Relaxed surfaces of Nb2C (P-3m1)

Miller indices refer to the conventional cell with roughly a = 3.1 Å, c = 5.0 Å. A slab's termination, or an adsorbate's site, needn't be the most stable one. Unless it was free, the lattice is the bulk crystal's, which may come from another functional.

A (01-11) slab (4 C and 8 Nb atoms), relaxed in RPBE:
12
Lattice="3.1515 0 0 -1.5758 5.7065 0 0 0 22.3738" pbc="T T F"
Nb 0 4.171 7.533
C 1.576 5.647 7.498
Nb 1.576 1.419 7.838
Nb 1.576 5.464 9.813
C 1.576 1.294 9.997
Nb 0 2.829 10.192
Nb 1.576 1.088 12.182
C 0 2.622 12.377
Nb 1.576 4.159 12.561
Nb 0 2.497 14.536
Nb 0 5.451 14.841
C 1.576 3.976 14.876

A (01-11) slab with H added as an adsorbate (12 C, 1 H and 24 Nb atoms), relaxed in RPBE with the first 18 atoms held:
37
Lattice="-4.7273 5.7065 0 -4.7273 -5.7065 0 0 0 22.3738" pbc="T T F"
C -6.303 -0.06 6.248
C -3.152 -0.06 6.248
C -4.727 5.647 6.248
Nb -7.879 -1.535 6.283
Nb -4.727 -1.535 6.283
Nb -1.576 -1.535 6.283
Nb -7.879 1.419 6.588
Nb -4.727 1.419 6.588
Nb -1.576 1.419 6.588
Nb -6.303 -0.243 8.563
Nb -3.152 -0.243 8.563
Nb -4.727 5.464 8.563
C -7.879 1.294 8.747
C -4.727 1.294 8.747
C -1.576 1.294 8.747
Nb -4.727 -2.878 8.942
Nb -6.303 2.829 8.942
Nb -3.152 2.829 8.942
Nb -7.88 1.083 10.933
Nb -4.727 1.087 10.931
Nb -1.574 1.083 10.933
C -4.727 -3.086 11.133
C -6.304 2.62 11.126
C -3.151 2.62 11.126
Nb -6.303 -1.551 11.309
Nb -3.152 -1.551 11.309
Nb -4.727 4.158 11.311
Nb -4.727 -3.211 13.294
Nb -6.307 2.488 13.28
Nb -3.147 2.488 13.28
C -6.293 -1.733 13.613
C -3.161 -1.733 13.613
Nb -7.883 -0.268 13.602
Nb -4.727 -0.252 13.578
Nb -1.572 -0.268 13.602
C -4.727 3.941 13.633
H -4.727 -4.883 14.382

A (01-11) slab with H added as an adsorbate (12 C, 1 H and 24 Nb atoms), relaxed in RPBE with the first 18 atoms held:
37
Lattice="-4.7273 5.7065 0 -4.7273 -5.7065 0 0 0 22.3738" pbc="T T F"
C -6.303 -0.06 6.248
C -3.152 -0.06 6.248
C -4.727 5.647 6.248
Nb -7.879 -1.535 6.283
Nb -4.727 -1.535 6.283
Nb -1.576 -1.535 6.283
Nb -7.879 1.419 6.588
Nb -4.727 1.419 6.588
Nb -1.576 1.419 6.588
Nb -6.303 -0.243 8.563
Nb -3.152 -0.243 8.563
Nb -4.727 5.464 8.563
C -7.879 1.294 8.747
C -4.727 1.294 8.747
C -1.576 1.294 8.747
Nb -4.727 -2.878 8.942
Nb -6.303 2.829 8.942
Nb -3.152 2.829 8.942
Nb -7.875 1.089 10.936
Nb -4.727 1.093 10.924
Nb -1.58 1.089 10.936
C -4.727 -3.086 11.126
C -6.301 2.621 11.141
C -3.154 2.621 11.141
Nb -6.3 -1.548 11.299
Nb -3.155 -1.548 11.299
Nb -4.727 4.158 11.308
Nb -4.727 -3.21 13.282
Nb -6.284 2.508 13.314
Nb -3.17 2.508 13.314
C -6.308 -1.732 13.619
C -3.146 -1.732 13.619
Nb -4.727 -0.264 13.556
Nb -7.868 -0.24 13.575
Nb -1.587 -0.24 13.575
C -4.727 4.041 13.619
H -4.727 1.564 14.301

A (0001) slab with H added as an adsorbate (8 C, 1 H and 16 Nb atoms), relaxed in RPBE with the first 12 atoms held:
25
Lattice="6.303 0 0 -3.1515 5.4586 0 0 0 22.2896" pbc="T T F"
Nb 1.576 0.91 6.184
Nb 4.727 0.91 6.184
Nb 0 3.639 6.184
Nb 3.152 3.639 6.184
C 0 0 7.378
C 3.152 0 7.378
C -1.576 2.729 7.378
C 1.576 2.729 7.378
Nb 0 1.82 8.617
Nb 3.152 1.82 8.617
Nb -1.576 4.549 8.617
Nb 1.576 4.549 8.617
Nb 1.576 0.91 11.162
Nb 4.728 0.913 11.17
Nb -0.002 3.638 11.17
Nb 3.155 3.638 11.17
C -1.575 2.73 12.368
C 1.576 2.732 12.408
C 0.002 5.458 12.408
C 3.15 5.458 12.408
Nb -0.005 1.823 13.594
Nb 3.157 1.823 13.595
Nb -1.575 4.543 13.594
Nb 1.576 4.549 13.604
H 1.576 0.91 14.586

A (0001) slab with H added as an adsorbate (8 C, 1 H and 16 Nb atoms), relaxed in RPBE with the first 12 atoms held:
25
Lattice="6.303 0 0 -3.1515 5.4586 0 0 0 22.2896" pbc="T T F"
Nb 1.576 0.91 6.184
Nb 4.727 0.91 6.184
Nb 0 3.639 6.184
Nb 3.152 3.639 6.184
C 0 0 7.378
C 3.152 0 7.378
C -1.576 2.729 7.378
C 1.576 2.729 7.378
Nb 0 1.82 8.617
Nb 3.152 1.82 8.617
Nb -1.576 4.549 8.617
Nb 1.576 4.549 8.617
Nb 1.584 0.915 11.163
Nb 4.719 0.915 11.163
Nb 0 3.639 11.174
Nb 3.152 3.629 11.163
C 0 0 12.347
C 3.152 0.002 12.417
C 1.577 2.728 12.417
C 4.726 2.728 12.417
Nb 0 1.795 13.611
Nb 3.152 1.82 13.589
Nb -1.597 4.561 13.611
Nb 1.597 4.561 13.611
H 0 0 14.75
